Relaxed structures: BaSi2

In BaSi2, every Si atom was replaced by Ga or Ge. Each began in the structure of BaSi2, and the atoms and the lattice relaxed within its symmetry.

BaSi2 (I41/amd), relaxed in r2SCAN (our DFT code):
{"group": "I4_1/amd", "origin": 2, "cell": {"a": 4.675, "c": 14.17}, "sites": [["Ba", "4a", 0, 0.25, 0.875], ["Si", "8e", 0, 0.25, 0.2928]]}

BaSi2 (I41/amd), relaxed in PBEsol (our DFT code):
{"group": "I4_1/amd", "origin": 2, "cell": {"a": 4.583, "c": 14.033}, "sites": [["Ba", "4a", 0, 0.25, 0.875], ["Si", "8e", 0, 0.25, 0.2917]]}

BaSi2 (I41/amd), relaxed in r2SCAN-L (VASP):
{"group": "I4_1/amd", "origin": 2, "cell": {"a": 4.663, "c": 14.142}, "sites": [["Ba", "4a", 0, 0.25, 0.875], ["Si", "8e", 0, 0.25, 0.2928]]}

BaSi2 (I41/amd), relaxed in WC (SIESTA):
{"group": "I4_1/amd", "origin": 2, "cell": {"a": 4.602, "c": 14.121}, "sites": [["Ba", "4a", 0, 0.25, 0.875], ["Si", "8e", 0, 0.25, 0.2916]]}

BaGa2 (I41/amd), relaxed in PBEsol (our DFT code):
{"group": "I4_1/amd", "origin": 2, "cell": {"a": 4.568, "c": 15.767}, "sites": [["Ba", "4a", 0, 0.25, 0.875], ["Ga", "8e", 0, 0.25, 0.291]]}

BaGa2 (I41/amd), relaxed in r2SCAN-L (VASP):
{"group": "I4_1/amd", "origin": 2, "cell": {"a": 4.642, "c": 15.876}, "sites": [["Ba", "4a", 0, 0.25, 0.875], ["Ga", "8e", 0, 0.25, 0.2908]]}

BaGa2 (I41/amd), relaxed in WC (SIESTA):
{"group": "I4_1/amd", "origin": 2, "cell": {"a": 4.575, "c": 15.831}, "sites": [["Ba", "4b", 0, 0.25, 0.375], ["Ga", "8e", 0, 0.25, 0.7911]]}

BaGe2 (I41/amd), relaxed in r2SCAN-L (VASP):
{"group": "I4_1/amd", "origin": 2, "cell": {"a": 4.796, "c": 14.782}, "sites": [["Ba", "4a", 0, 0.25, 0.875], ["Ge", "8e", 0, 0.25, 0.2919]]}

BaGe2 (I41/amd), relaxed in WC (SIESTA):
{"group": "I4_1/amd", "origin": 2, "cell": {"a": 4.746, "c": 14.752}, "sites": [["Ba", "4a", 0, 0.25, 0.875], ["Ge", "8e", 0, 0.25, 0.2911]]}

BaGe2 (I41/amd), held on the lattice of BaSi2, relaxed in r2SCAN (our DFT code):
{"group": "I4_1/amd", "origin": 2, "cell": {"a": 4.675, "c": 14.171}, "sites": [["Ba", "4a", 0, 0.25, 0.875], ["Ge", "8e", 0, 0.25, 0.2907]]}

BaGe2 (I41/amd), held on the lattice of BaSi2, relaxed in PBEsol (our DFT code):
{"group": "I4_1/amd", "origin": 2, "cell": {"a": 4.583, "c": 14.033}, "sites": [["Ba", "4a", 0, 0.25, 0.875], ["Ge", "8e", 0, 0.25, 0.2901]]}

BaGe2 (I41/amd), held on the lattice of BaSi2, relaxed in r2SCAN-L (VASP):
{"group": "I4_1/amd", "origin": 2, "cell": {"a": 4.663, "c": 14.143}, "sites": [["Ba", "4a", 0, 0.25, 0.875], ["Ge", "8e", 0, 0.25, 0.2904]]}

BaGe2 (I41/amd), held on the lattice of BaSi2, relaxed in WC (SIESTA):
{"group": "I4_1/amd", "origin": 2, "cell": {"a": 4.602, "c": 14.12}, "sites": [["Ba", "4a", 0, 0.25, 0.875], ["Ge", "8e", 0, 0.25, 0.2899]]}
